Relaxed point defects in CsRb2Ag3Sb2 (R-3m)

Each is one defect in a periodic cell, named by the atoms that it adds and removes. Nearby atoms may have rearranged, and its site needn't be the most stable one. Unless it was free, the lattice is the bulk crystal's, which may come from another functional.

One Sb vacancy (Ag18Cs6Rb12Sb11, charge -3), relaxed in r2SCAN+rVV10:
47
Lattice="-3.1856 -9.1962 7.6506 -9.5569 1.8392 7.6506 -9.5569 -1.8392 -7.6506" pbc="T T T"
Cs -9.572 -1.853 -7.584
Ag -11.049 -6.238 -3.8
Ag -14.006 -0.937 -3.751
Ag -5.179 -0.922 -3.724
Ag -9.572 -3.566 -3.42
Ag -10.998 -1.032 -3.384
Ag -8.109 -1.049 -3.319
Sb -12.735 -7.297 -1.901
Sb -15.879 -1.822 -1.938
Rb -6.379 -3.707 -1.791
Rb -12.704 -3.648 -1.779
Cs -9.586 -5.65 0.059
Cs -15.98 -5.546 0.07
Rb -9.545 -1.801 1.543
Sb -9.592 -9.205 1.633
Sb -6.373 -3.667 1.766
Sb -12.749 -3.648 1.762
Rb -12.78 -7.443 1.875
Rb -16.052 -1.808 1.892
Rb -3.079 -1.795 1.887
Ag -14.346 -4.6 3.74
Ag -11.156 -4.616 3.728
Ag -9.708 -7.521 3.787
Ag -7.958 -4.552 3.777
Ag -4.785 -4.565 3.775
Ag -6.363 -1.872 3.797
Ag -12.745 -1.825 3.759
Ag -11.051 0.897 3.832
Ag -8.033 0.892 3.826
Ag -15.685 -7.678 3.948
Ag -17.679 -4.295 3.93
Rb -19.12 -7.343 5.641
Rb -6.357 -7.331 5.678
Sb -15.957 -5.553 5.653
Sb -9.559 -5.549 5.689
Rb -9.554 -1.851 5.726
Sb -12.8 0.045 5.69
Rb -12.721 -7.392 5.863
Cs -12.685 -3.675 7.641
Cs -16.1 -9.12 7.739
Cs -9.386 -9.098 7.711
Sb -6.378 -7.346 9.285
Sb -9.57 -1.92 9.286
Sb -12.727 -7.322 9.447
Rb -15.999 -5.561 9.441
Rb -9.454 -5.509 9.516
Ag -12.755 -5.44 11.409

One Sb vacancy (Ag18Cs6Rb12Sb11, charge +1), relaxed in r2SCAN+rVV10:
47
Lattice="-3.1856 -9.1962 7.6506 -9.5569 1.8392 7.6506 -9.5569 -1.8392 -7.6506" pbc="T T T"
Ag -9.543 -3.395 -3.983
Ag -10.914 -1.034 -3.981
Ag -8.177 -1.022 -3.982
Ag -11.133 -6.411 -3.796
Ag -14.316 -0.912 -3.785
Sb -12.771 -7.338 -1.888
Rb -12.603 -3.596 -1.907
Rb -6.512 -3.593 -1.902
Sb -15.915 -1.859 -1.847
Cs -15.91 -5.503 -0.018
Cs -9.55 -5.661 0.079
Rb -12.764 -7.317 1.793
Sb -12.709 -3.677 1.811
Sb -6.441 -3.68 1.812
Rb -15.889 -1.871 1.811
Rb -3.221 -1.896 1.809
Sb -15.897 -9.202 1.92
Sb -9.587 -9.207 1.877
Sb -19.089 -3.632 1.925
Rb -9.578 -1.84 1.889
Ag -14.294 -4.579 3.834
Ag -11.157 -4.613 3.831
Ag -8.01 -4.619 3.816
Ag -4.823 -4.574 3.8
Ag -12.748 -1.851 3.818
Ag -6.386 -1.855 3.818
Ag -11.156 0.897 3.818
Ag -7.966 0.888 3.823
Ag -7.997 -10.101 3.856
Ag -9.569 -7.398 3.875
Ag -15.923 -7.335 3.854
Ag -17.49 -4.602 3.854
Rb -12.749 -7.514 5.76
Rb -19.121 -7.356 5.787
Rb -6.367 -7.354 5.837
Sb -15.884 -5.494 5.83
Sb -9.581 -5.539 5.827
Sb -12.765 -0.01 5.796
Rb -9.566 -1.853 5.861
Cs -12.765 -3.697 7.622
Cs -16.037 -9.116 7.741
Cs -9.448 -9.122 7.788
Sb -12.738 -7.395 9.478
Rb -15.912 -5.516 9.547
Rb -9.565 -5.482 9.527
Ag -12.754 -5.53 11.451
Cs -12.744 -7.361 15.227

One Sb vacancy (Ag18Cs6Rb12Sb11, charge -1), relaxed in r2SCAN+rVV10:
47
Lattice="-3.1856 -9.1962 7.6506 -9.5569 1.8392 7.6506 -9.5569 -1.8392 -7.6506" pbc="T T T"
Cs -9.593 -1.848 -7.544
Ag -9.398 -3.677 -3.837
Ag -8.358 -1.18 -3.827
Ag -4.78 -0.937 -3.8
Rb -6.407 -3.634 -1.862
Rb -12.452 -3.528 -1.921
Sb -15.834 -1.841 -1.862
Sb -12.76 -7.306 -1.843
Cs -9.564 -5.665 0.05
Cs -15.942 -5.526 0.03
Sb -12.745 -3.653 1.77
Sb -6.389 -3.662 1.796
Rb -15.993 -1.89 1.841
Rb -9.557 -1.822 1.781
Rb -3.162 -1.838 1.838
Rb -12.835 -7.364 1.877
Sb -9.71 -9.252 2.015
Ag -17.387 -10.098 3.843
Ag -9.578 -7.279 3.818
Ag -14.336 -4.591 3.774
Ag -11.167 -4.567 3.786
Ag -7.953 -4.552 3.819
Ag -17.581 -4.527 3.833
Ag -4.799 -4.537 3.825
Ag -12.731 -1.847 3.8
Ag -6.348 -1.838 3.811
Ag -11.115 0.923 3.846
Ag -7.921 0.89 3.82
Ag -15.863 -7.533 3.886
Ag -14.282 -9.994 3.971
Rb -6.37 -7.338 5.743
Sb -15.933 -5.53 5.733
Rb -19.132 -7.354 5.797
Rb -12.705 -7.438 5.827
Sb -9.563 -5.445 5.791
Rb -9.501 -1.797 5.808
Sb -12.715 -0.017 5.801
Cs -12.752 -3.714 7.6
Cs -16.076 -9.105 7.745
Cs -9.446 -9.119 7.67
Sb -6.416 -7.386 9.351
Sb -9.639 -1.93 9.41
Sb -12.73 -7.364 9.5
Rb -15.959 -5.531 9.497
Rb -9.521 -5.521 9.495
Ag -11.189 -2.788 11.43
Ag -12.732 -5.496 11.48

One Sb vacancy (Ag18Cs6Rb12Sb11, charge -2, atomic moments summing to 0.3 μB), relaxed in r2SCAN+rVV10:
47
Lattice="-3.1856 -9.1962 7.6506 -9.5569 1.8392 7.6506 -9.5569 -1.8392 -7.6506" pbc="T T T"
Cs -9.608 -1.839 -7.493
Ag -9.474 -3.653 -3.884
Ag -4.808 -0.953 -3.787
Ag -8.337 -1.178 -3.698
Rb -12.438 -3.523 -1.879
Sb -15.819 -1.832 -1.882
Sb -12.732 -7.287 -1.827
Rb -6.457 -3.606 -1.838
Cs -9.555 -5.649 0.066
Sb -6.36 -3.677 1.801
Sb -12.747 -3.645 1.771
Rb -16.018 -1.89 1.845
Rb -9.533 -1.819 1.799
Rb -12.818 -7.367 1.887
Rb -3.136 -1.813 1.857
Sb -9.724 -9.276 2.003
Ag -17.354 -10.09 3.822
Ag -9.583 -7.279 3.796
Ag -14.353 -4.599 3.764
Ag -11.169 -4.581 3.778
Ag -7.95 -4.584 3.803
Ag -17.601 -4.48 3.842
Ag -4.777 -4.545 3.832
Ag -6.321 -1.853 3.816
Ag -12.747 -1.846 3.806
Ag -11.129 0.922 3.848
Ag -7.917 0.917 3.823
Ag -14.292 -10.064 3.908
Ag -15.817 -7.539 3.877
Rb -6.363 -7.335 5.708
Sb -15.951 -5.534 5.726
Rb -12.693 -7.497 5.837
Rb -19.129 -7.358 5.793
Sb -9.565 -5.443 5.786
Rb -9.491 -1.784 5.793
Sb -12.72 -0.019 5.813
Cs -12.75 -3.719 7.581
Cs -16.073 -9.106 7.741
Cs -9.424 -9.115 7.699
Cs -6.407 -3.704 7.686
Sb -6.44 -7.321 9.291
Sb -9.629 -1.973 9.354
Sb -12.744 -7.346 9.51
Rb -15.979 -5.548 9.479
Rb -9.54 -5.544 9.497
Ag -11.165 -2.76 11.43
Ag -12.721 -5.472 11.484

One interstitial Sb atom (Ag18Cs6Rb12Sb13, charge +1), relaxed in r2SCAN+rVV10:
49
Lattice="-3.1856 -9.1962 7.6506 -9.5569 1.8392 7.6506 -9.5569 -1.8392 -7.6506" pbc="T T T"
Ag -11.149 -6.383 -3.807
Ag -9.616 -3.612 -3.844
Ag -11.16 -0.971 -3.846
Sb -12.753 -7.343 -1.879
Rb -12.771 -3.651 -1.879
Rb -6.411 -3.578 -1.852
Sb -9.579 -1.815 -1.831
Cs -9.599 -5.497 -0.034
Cs -12.776 -0.009 -0.014
Rb -12.718 -7.487 1.733
Sb -9.578 -9.209 1.795
Sb -6.448 -3.711 1.837
Rb -3.32 -1.859 1.815
Rb -16.022 -1.795 1.754
Rb -9.543 -1.789 1.825
Sb -12.713 -3.619 1.899
Sb -15.216 -5.184 2.686
Ag -11.008 -4.677 3.72
Ag -8.069 -4.661 3.745
Ag -6.422 -1.773 3.734
Ag -12.746 -1.594 3.713
Ag -11.181 -10.111 3.8
Ag -7.999 -10.071 3.8
Ag -9.582 -7.405 3.8
Ag -4.795 -4.633 3.768
Ag -17.701 -4.373 3.875
Ag -15.879 -7.641 3.963
Ag -13.618 -4.121 4.58
Sb -15.853 -5.421 5.652
Rb -12.758 -7.395 5.771
Rb -6.375 -7.355 5.793
Rb -19.099 -7.313 5.762
Sb -9.618 -5.572 5.802
Rb -9.664 -1.841 5.773
Sb -6.437 0.029 5.761
Sb -12.776 0.067 5.8
Cs -6.516 -3.678 7.003
Cs -9.601 -9.162 7.658
Cs -12.705 -3.642 7.983
Sb -12.773 -7.327 9.449
Rb -15.97 -5.533 9.429
Sb -9.703 -1.735 9.446
Sb -6.406 -7.469 9.459
Rb -9.483 -5.452 9.504
Ag -14.346 -8.252 11.438
Ag -11.205 -8.232 11.446
Ag -7.997 -8.276 11.467
Ag -12.771 -5.522 11.466
Cs -12.776 -7.359 15.256

One interstitial Sb atom (Ag18Cs6Rb12Sb13, charge -1), relaxed in r2SCAN+rVV10:
49
Lattice="-3.1856 -9.1962 7.6506 -9.5569 1.8392 7.6506 -9.5569 -1.8392 -7.6506" pbc="T T T"
Ag -9.669 -4.031 -4.007
Ag -14.285 -0.973 -3.737
Ag -10.95 -1.038 -3.714
Rb -6.685 -3.528 -1.843
Sb -10.51 -3.001 -1.763
Sb -8.991 -0.65 -1.672
Rb -13.563 -4.148 -1.589
Cs -12.635 -0.119 -0.257
Cs -19.118 -0.078 0.054
Cs -9.528 -5.805 0.235
Rb -9.576 -1.933 1.645
Sb -9.351 -9.295 1.68
Rb -15.942 -1.896 1.804
Rb -12.66 -7.432 1.936
Sb -12.753 -3.747 1.948
Sb -6.314 -3.676 1.854
Sb -15.802 -9.206 2.023
Rb -3.131 -1.829 2.049
Ag -10.963 -9.964 3.674
Ag -17.647 -4.662 3.739
Ag -10.955 -4.653 3.749
Ag -6.515 -1.74 3.726
Ag -9.424 -7.459 3.774
Ag -4.731 -4.802 3.753
Ag -7.844 -4.635 3.839
Ag -14.521 -4.483 3.835
Ag -14.288 0.867 3.811
Ag -11.243 0.852 3.827
Ag -8.145 0.873 3.795
Ag -15.942 -7.25 3.871
Ag -12.818 -1.893 3.909
Rb -19.089 -7.407 5.749
Rb -9.599 -1.918 5.661
Sb -3.131 -5.69 5.775
Sb -9.415 -5.608 5.778
Sb -16.111 -5.374 5.828
Sb -6.531 0.049 5.767
Rb -6.292 -7.45 5.873
Rb -12.804 -6.613 5.884
Sb -12.789 -0.041 5.883
Cs -12.841 -3.513 7.683
Cs -9.22 -9.13 7.887
Cs -6.53 -3.916 7.898
Sb -9.597 -2.076 9.254
Sb -12.875 -7.457 9.43
Rb -9.644 -5.723 9.51
Rb -15.898 -5.54 9.453
Ag -11.163 -2.907 11.384
Ag -12.798 -5.675 11.451

One interstitial Sb atom (Ag18Cs6Rb12Sb13, charge -3), relaxed in r2SCAN+rVV10:
49
Lattice="-3.1856 -9.1962 7.6506 -9.5569 1.8392 7.6506 -9.5569 -1.8392 -7.6506" pbc="T T T"
Ag -10.83 -1.061 -4.036
Ag -9.487 -3.692 -3.827
Sb -12.722 -7.226 -1.798
Rb -6.295 -3.617 -1.819
Sb -9.487 -1.901 -1.806
Rb -12.714 -3.628 -1.743
Cs -6.335 -0.02 -0.018
Cs -9.573 -5.533 0.131
Sb -9.735 -9.085 1.834
Rb -12.874 -7.463 1.775
Rb -15.735 -1.775 1.825
Rb -9.584 -1.739 1.813
Sb -12.681 -3.922 1.901
Sb -6.443 -3.797 1.864
Rb -3.239 -1.871 1.949
Sb -15.974 -9.242 2.025
Sb -12.609 0.026 1.992
Ag -15.883 -6.985 3.59
Ag -5.212 0.722 3.563
Ag -20.676 -4.58 3.81
Ag -4.8 -4.624 3.845
Ag -17.557 -4.493 3.825
Ag -11.097 -10.063 3.894
Ag -8.043 -10.025 3.88
Ag -9.611 -7.405 3.94
Ag -11.139 -4.729 3.932
Ag -8.047 -4.692 3.859
Ag -14.239 -4.589 3.947
Ag -12.753 -1.979 3.92
Ag -6.416 -1.993 3.863
Rb -9.691 -1.893 5.742
Rb -6.317 -7.39 5.843
Sb -16.009 -5.394 5.835
Sb -6.499 -0.169 5.847
Rb -12.786 -7.354 5.905
Rb -19.186 -7.342 5.851
Sb -12.755 0.017 5.923
Sb -9.523 -5.569 5.959
Cs -16.06 -9.202 6.251
Cs -6.384 -3.667 7.645
Cs -12.755 -3.616 7.665
Cs -9.56 1.768 7.671
Rb -15.934 -5.653 9.44
Sb -9.549 -1.78 9.442
Rb -9.422 -5.401 9.5
Sb -12.531 -7.176 9.551
Ag -14.176 -8.146 11.635
Ag -11.224 -8.14 11.644
Ag -12.642 -5.427 11.553

One interstitial Sb atom (Ag18Cs6Rb12Sb13, charge -2, atomic moments summing to 0.4 μB), loosely relaxed in r2SCAN+rVV10:
49
Lattice="-3.1856 -9.1962 7.6506 -9.5569 1.8392 7.6506 -9.5569 -1.8392 -7.6506" pbc="T T T"
Cs -9.559 -1.904 -7.539
Ag -10.896 -1.04 -4.017
Ag -9.507 -3.723 -3.85
Sb -9.488 -1.897 -1.859
Sb -12.731 -7.262 -1.773
Rb -12.72 -3.661 -1.793
Rb -6.333 -3.634 -1.81
Cs -6.354 -0.02 -0.035
Cs -9.574 -5.545 0.053
Sb -9.647 -9.133 1.816
Rb -12.826 -7.414 1.843
Rb -9.478 -1.895 1.78
Sb -12.692 -3.802 1.859
Sb -6.404 -3.781 1.879
Rb -15.743 -1.759 1.852
Sb -16 -9.228 2.007
Rb -3.241 -1.872 1.959
Sb -12.082 0.316 1.976
Ag -15.936 -7.035 3.618
Ag -5.228 0.748 3.578
Ag -11.088 -10.084 3.844
Ag -17.559 -4.528 3.807
Ag -12.705 -1.824 3.835
Ag -9.596 -7.399 3.88
Ag -11.151 -4.692 3.871
Ag -8.032 -4.681 3.863
Ag -4.777 -4.644 3.854
Ag -14.262 -4.543 3.883
Ag -6.411 -1.986 3.877
Rb -19.196 -7.35 5.812
Sb -15.971 -5.402 5.803
Rb -9.695 -1.9 5.761
Rb -12.836 -7.39 5.918
Rb -6.345 -7.357 5.89
Sb -9.591 -5.585 5.899
Sb -6.525 -0.176 5.859
Sb -12.84 -0.012 5.975
Cs -16.135 -9.247 6.348
Cs -12.771 -3.625 7.638
Cs -6.401 -3.676 7.654
Rb -15.984 -5.516 9.432
Sb -9.574 -1.842 9.442
Rb -9.571 -5.491 9.478
Sb -12.69 -7.28 9.562
Ag -17.453 -8.217 11.447
Ag -11.153 -2.791 11.456
Ag -11.233 -8.162 11.634
Ag -12.712 -5.494 11.597
Ag -14.094 -8.079 11.969

One interstitial Ag atom (Ag19Cs6Rb12Sb12, charge +1), relaxed in r2SCAN+rVV10:
49
Lattice="-3.1856 -9.1962 7.6506 -9.5569 1.8392 7.6506 -9.5569 -1.8392 -7.6506" pbc="T T T"
Ag -9.451 -3.735 -3.81
Rb -6.375 -3.68 -1.863
Sb -9.572 -1.872 -1.87
Sb -15.884 -1.823 -1.919
Rb -12.715 -3.672 -1.833
Cs -6.378 -0.03 0.004
Cs -9.593 -5.505 0.083
Rb -15.959 -1.489 1.66
Rb -12.786 -7.315 1.767
Sb -6.365 -3.663 1.8
Rb -3.04 -1.836 1.849
Sb -9.595 -9.071 1.862
Sb -18.76 -3.777 1.879
Sb -13.117 -3.735 1.881
Rb -9.705 -1.924 1.852
Ag -15.92 -4.67 2.348
Ag -8.047 -4.568 3.704
Ag -4.682 -4.601 3.68
Ag -6.351 -1.751 3.689
Ag -17.477 -10.082 3.771
Ag -14.311 -10.085 3.794
Ag -11.171 -10.085 3.817
Ag -8.029 -10.074 3.841
Ag -15.912 -7.262 3.842
Ag -9.625 -7.233 3.796
Ag -20.555 -4.635 3.792
Ag -11.312 -4.575 3.813
Ag -12.877 -1.852 3.843
Ag -11.17 0.897 3.793
Ag -7.935 0.9 3.756
Ag -17.751 -4.594 4.316
Ag -14.094 -4.581 4.326
Sb -3.127 -5.52 5.687
Sb -9.628 -5.395 5.744
Rb -19.096 -7.411 5.829
Rb -12.705 -7.422 5.824
Rb -6.42 -7.35 5.762
Rb -9.564 -1.739 5.827
Sb -12.759 0.017 5.786
Sb -15.917 -5.59 6.019
Cs -6.346 -3.749 6.915
Cs -15.915 -9.192 7.63
Cs -3.198 -9.109 7.557
Cs -12.697 -3.68 7.774
Rb -9.533 -5.558 9.433
Sb -12.752 -7.422 9.457
Sb -6.335 -7.26 9.477
Rb -15.921 -5.526 9.613
Ag -12.707 -5.579 11.424

Sb in place of one Cs atom (Ag18Cs5Rb12Sb13, charge +2), loosely relaxed in r2SCAN+rVV10:
48
Lattice="-3.1856 -9.1962 7.6506 -9.5569 1.8392 7.6506 -9.5569 -1.8392 -7.6506" pbc="T T T"
Ag -11.159 -6.043 -3.975
Ag -9.567 -3.594 -3.95
Ag -7.88 -0.99 -3.777
Ag -11.215 -0.942 -3.739
Sb -12.602 -7.181 -2.027
Sb -9.548 -1.888 -1.871
Rb -12.95 -3.492 -1.803
Rb -6.17 -3.471 -1.82
Cs -9.583 -5.435 0.003
Cs -15.882 -5.605 0.094
Rb -12.679 -7.888 1.633
Rb -9.614 -1.786 1.725
Sb -6.434 -3.535 1.898
Rb -15.806 -1.889 1.894
Rb -3.274 -1.72 1.868
Sb -9.294 -9.406 2.013
Sb -12.675 -3.804 1.968
Ag -10.979 -4.891 3.768
Ag -7.898 -4.755 3.835
Ag -14.411 -4.602 3.836
Ag -4.798 -4.501 3.789
Ag -17.614 -4.224 3.768
Ag -9.414 -7.551 3.906
Ag -16.021 -7.238 3.895
Ag -12.508 -1.868 3.857
Ag -6.619 -1.701 3.855
Rb -9.531 -2.351 5.519
Rb -12.8 -7.317 5.64
Sb -16.157 -5.317 5.752
Sb -9.418 -5.754 5.864
Rb -19.259 -7.361 6.006
Rb -6.063 -7.417 6.028
Sb -12.211 -0.059 5.951
Sb -6.922 0.038 5.997
Sb -9.576 0.719 7.364
Cs -15.905 -9.096 7.561
Cs -12.772 -3.702 7.591
Cs -9.603 -9.146 7.675
Sb -9.566 -1.643 9.168
Sb -12.765 -7.248 9.353
Rb -15.932 -5.371 9.447
Rb -9.616 -5.285 9.542
Sb -6.613 -7.386 9.782
Ag -12.745 -5.388 11.342
Ag -14.229 -8.246 11.359
Ag -11.307 -8.192 11.389
Ag -17.013 -8.272 11.489
Ag -8.516 -8.233 11.47

Sb in place of one Cs atom (Ag18Cs5Rb12Sb13, charge -2), loosely relaxed in r2SCAN+rVV10:
48
Lattice="-3.1856 -9.1962 7.6506 -9.5569 1.8392 7.6506 -9.5569 -1.8392 -7.6506" pbc="T T T"
Sb -9.397 -2.574 -6.384
Ag -8.113 -1.119 -4.085
Ag -11.13 -1.043 -4.018
Ag -11.098 -6.234 -3.82
Ag -9.589 -3.63 -3.78
Rb -6.476 -3.661 -1.921
Sb -15.84 -1.881 -1.917
Rb -12.721 -3.653 -1.824
Sb -9.61 -1.772 -1.784
Cs -9.576 -5.482 -0.041
Rb -12.796 -7.665 1.622
Sb -6.396 -3.651 1.724
Rb -15.671 -1.737 1.725
Rb -3.23 -1.738 1.689
Sb -12.75 -3.936 1.842
Sb -9.514 -8.963 1.949
Rb -9.619 -1.89 1.911
Ag -4.793 -4.503 3.729
Ag -6.325 -1.84 3.736
Ag -11.272 0.843 3.682
Ag -17.485 -10.073 3.809
Ag -8.022 -10.042 3.842
Ag -16.056 -7.316 3.846
Ag -14.453 -4.69 3.802
Ag -12.762 -2.062 3.803
Ag -9.389 -7.118 3.876
Ag -11.081 -4.608 3.862
Ag -17.525 -4.493 3.878
Ag -7.873 -4.503 3.854
Rb -12.677 -7.332 5.616
Sb -3.192 -5.448 5.669
Sb -12.829 -0.139 5.675
Rb -6.115 -7.563 5.933
Sb -16.013 -5.532 5.873
Sb -9.445 -5.311 5.904
Rb -19.389 -7.526 6.031
Rb -9.531 -1.403 5.953
Cs -15.864 -9.142 7.5
Cs -9.609 -9.144 7.528
Cs -12.748 -3.663 7.567
Cs -6.368 -3.668 7.62
Sb -9.485 -1.815 9.433
Sb -12.75 -7.391 9.458
Sb -6.505 -7.222 9.471
Rb -15.881 -5.458 9.517
Rb -9.64 -5.404 9.578
Ag -11.048 -8.3 11.37
Ag -12.742 -5.496 11.388

Sb in place of one Cs atom (Ag18Cs5Rb12Sb13, charge +1, atomic moments summing to 0.5 μB), loosely relaxed in r2SCAN+rVV10:
48
Lattice="-3.1856 -9.1962 7.6506 -9.5569 1.8392 7.6506 -9.5569 -1.8392 -7.6506" pbc="T T T"
Ag -11.132 -6.093 -3.925
Ag -9.556 -3.612 -3.923
Ag -7.885 -0.974 -3.801
Ag -11.228 -0.919 -3.757
Sb -12.648 -7.181 -2.008
Sb -9.554 -1.854 -1.882
Rb -12.908 -3.503 -1.797
Rb -6.219 -3.489 -1.828
Cs -9.585 -5.444 0.009
Cs -15.893 -5.569 0.072
Rb -12.698 -7.895 1.618
Rb -9.624 -1.784 1.738
Sb -6.429 -3.542 1.864
Rb -15.825 -1.856 1.885
Rb -3.23 -1.699 1.859
Sb -9.334 -9.351 1.96
Sb -12.693 -3.827 1.96
Ag -10.976 -4.878 3.763
Ag -7.892 -4.733 3.823
Ag -14.433 -4.612 3.834
Ag -4.799 -4.486 3.775
Ag -17.612 -4.287 3.816
Ag -6.537 -1.706 3.834
Ag -9.416 -7.529 3.896
Ag -16.05 -7.231 3.894
Ag -12.588 -1.883 3.853
Rb -9.53 -2.277 5.49
Rb -12.789 -7.297 5.651
Sb -16.124 -5.347 5.801
Sb -9.407 -5.726 5.856
Sb -12.375 -0.055 5.908
Rb -19.294 -7.372 5.99
Rb -6.064 -7.442 6.032
Sb -6.741 0.029 5.958
Sb -9.56 0.622 7.338
Cs -15.92 -9.085 7.565
Cs -12.755 -3.666 7.611
Cs -9.59 -9.14 7.676
Sb -9.55 -1.688 9.23
Sb -12.764 -7.264 9.386
Rb -15.919 -5.389 9.479
Rb -9.625 -5.322 9.53
Sb -6.583 -7.336 9.718
Ag -14.239 -8.258 11.405
Ag -11.278 -8.218 11.428
Ag -12.752 -5.392 11.358
Ag -17.116 -8.266 11.484
Ag -8.391 -8.198 11.505

Sb in place of one Cs atom (Ag18Cs5Rb12Sb13, charge -1, atomic moments summing to 0.5 μB), loosely relaxed in r2SCAN+rVV10:
48
Lattice="-3.1856 -9.1962 7.6506 -9.5569 1.8392 7.6506 -9.5569 -1.8392 -7.6506" pbc="T T T"
Sb -9.448 -2.465 -6.368
Ag -8.135 -1.083 -4.025
Ag -11.128 -0.994 -3.911
Ag -11.021 -6.16 -3.777
Ag -9.58 -3.633 -3.748
Rb -6.423 -3.654 -1.886
Sb -15.86 -1.884 -1.923
Rb -12.729 -3.643 -1.792
Sb -9.594 -1.786 -1.75
Cs -9.579 -5.482 -0.012
Rb -12.772 -7.585 1.614
Sb -6.425 -3.679 1.732
Rb -15.706 -1.759 1.743
Rb -3.277 -1.785 1.713
Sb -9.545 -9.046 1.929
Sb -12.746 -3.905 1.871
Rb -9.619 -1.872 1.915
Ag -4.804 -4.534 3.714
Ag -6.35 -1.863 3.742
Ag -11.227 0.88 3.699
Ag -7.869 0.886 3.702
Ag -17.468 -10.115 3.802
Ag -8.012 -10.065 3.839
Ag -15.977 -7.362 3.813
Ag -14.484 -4.687 3.783
Ag -7.901 -4.541 3.845
Ag -12.753 -2.035 3.822
Ag -9.443 -7.204 3.886
Ag -11.052 -4.609 3.862
Ag -17.607 -4.405 3.89
Rb -12.7 -7.301 5.64
Sb -3.156 -5.426 5.63
Sb -12.79 -0.102 5.689
Sb -16.086 -5.548 5.804
Rb -6.103 -7.521 5.896
Sb -9.435 -5.379 5.902
Rb -9.531 -1.502 5.862
Rb -19.403 -7.538 6.007
Cs -9.597 -9.151 7.528
Cs -15.88 -9.141 7.523
Cs -12.757 -3.679 7.556
Cs -6.344 -3.675 7.586
Sb -12.734 -7.371 9.438
Sb -9.508 -1.71 9.367
Sb -6.417 -7.316 9.463
Rb -15.917 -5.496 9.483
Rb -9.57 -5.405 9.597
Ag -12.745 -5.466 11.346

Sb in place of one Cs atom (Ag18Cs5Rb12Sb13, charge -3, atomic moments summing to 0.5 μB), loosely relaxed in r2SCAN+rVV10:
48
Lattice="-3.1856 -9.1962 7.6506 -9.5569 1.8392 7.6506 -9.5569 -1.8392 -7.6506" pbc="T T T"
Sb -9.479 -2.176 -6.435
Ag -8.1 -1.055 -4.121
Ag -11.1 -1.034 -4.11
Ag -9.575 -3.624 -3.891
Rb -6.523 -3.718 -1.978
Sb -15.816 -1.917 -1.897
Rb -12.682 -3.665 -1.849
Sb -9.599 -1.772 -1.84
Cs -9.561 -5.474 -0.079
Cs -15.951 -5.52 0.031
Rb -12.798 -7.659 1.589
Sb -6.391 -3.616 1.683
Rb -3.147 -1.758 1.709
Rb -15.803 -1.696 1.734
Sb -12.794 -3.933 1.837
Sb -18.974 -3.741 1.846
Rb -9.633 -1.913 1.885
Sb -9.446 -8.88 1.961
Ag -4.796 -4.477 3.7
Ag -6.317 -1.834 3.723
Ag -11.334 0.781 3.671
Ag -7.842 0.856 3.729
Ag -17.479 -10.078 3.83
Ag -14.478 -4.709 3.821
Ag -11.071 -4.581 3.834
Ag -20.583 -4.508 3.835
Ag -7.865 -4.464 3.83
Ag -12.792 -2.074 3.795
Ag -8.023 -9.997 3.874
Ag -16.123 -7.317 3.889
Ag -9.312 -7.065 3.901
Ag -17.568 -4.697 3.929
Rb -12.668 -7.338 5.579
Sb -3.22 -5.425 5.647
Sb -12.883 -0.184 5.695
Sb -9.442 -5.242 5.895
Rb -5.974 -7.669 6.033
Sb -15.96 -5.559 5.951
Rb -19.471 -7.573 6.091
Rb -9.54 -1.287 6.058
Cs -15.856 -9.167 7.497
Cs -9.614 -9.159 7.483
Cs -12.719 -3.662 7.593
Sb -12.77 -7.447 9.493
Sb -6.561 -7.185 9.485
Rb -9.705 -5.505 9.51
Rb -15.815 -5.416 9.554
Ag -12.724 -5.502 11.387

Sb in place of one Rb atom (Ag18Cs6Rb11Sb13, charge +2), relaxed in r2SCAN+rVV10:
48
Lattice="-3.1856 -9.1962 7.6506 -9.5569 1.8392 7.6506 -9.5569 -1.8392 -7.6506" pbc="T T T"
Cs -9.562 -1.886 -7.554
Ag -9.536 -3.836 -3.72
Sb -9.579 -1.855 -1.875
Rb -12.734 -3.762 -1.829
Rb -6.409 -3.634 -1.797
Sb -15.856 -1.796 -1.756
Cs -9.546 -5.645 -0.079
Sb -9.586 -1.855 1.215
Rb -12.756 -7.271 1.771
Sb -12.273 -3.434 1.794
Sb -6.91 -3.421 1.824
Sb -9.541 -9.16 1.861
Rb -15.793 -1.858 1.925
Rb -3.293 -1.886 1.943
Ag -15.922 -7.32 3.812
Ag -17.49 -4.596 3.773
Ag -11.286 0.792 3.845
Ag -17.494 -10.082 3.882
Ag -7.99 -10.084 3.878
Ag -11.038 -10.029 3.939
Ag -9.567 -7.359 3.876
Ag -11.048 -4.655 3.858
Ag -8.131 -4.661 3.868
Ag -5.261 -4.365 3.941
Ag -12.718 -1.749 3.854
Ag -6.433 -1.731 3.873
Ag -7.889 0.812 3.868
Ag -14.479 -10.023 3.965
Ag -13.913 -4.363 3.978
Sb -3.345 -5.619 5.386
Rb -9.554 -1.821 5.606
Sb -15.761 -5.392 5.677
Rb -12.744 -7.396 5.846
Rb -19.091 -7.272 5.799
Rb -6.422 -7.402 5.885
Sb -9.594 -5.578 5.931
Sb -12.823 -0.001 5.901
Cs -16.018 -9.103 7.604
Cs -12.671 -3.613 7.638
Cs -9.477 -9.153 7.654
Cs -6.472 -3.692 7.667
Sb -9.501 -1.799 9.435
Sb -12.771 -7.954 9.463
Sb -6.376 -7.348 9.518
Rb -15.797 -5.45 9.527
Rb -9.69 -5.595 9.584
Ag -11.092 -2.746 11.375
Ag -12.786 -6.076 11.613
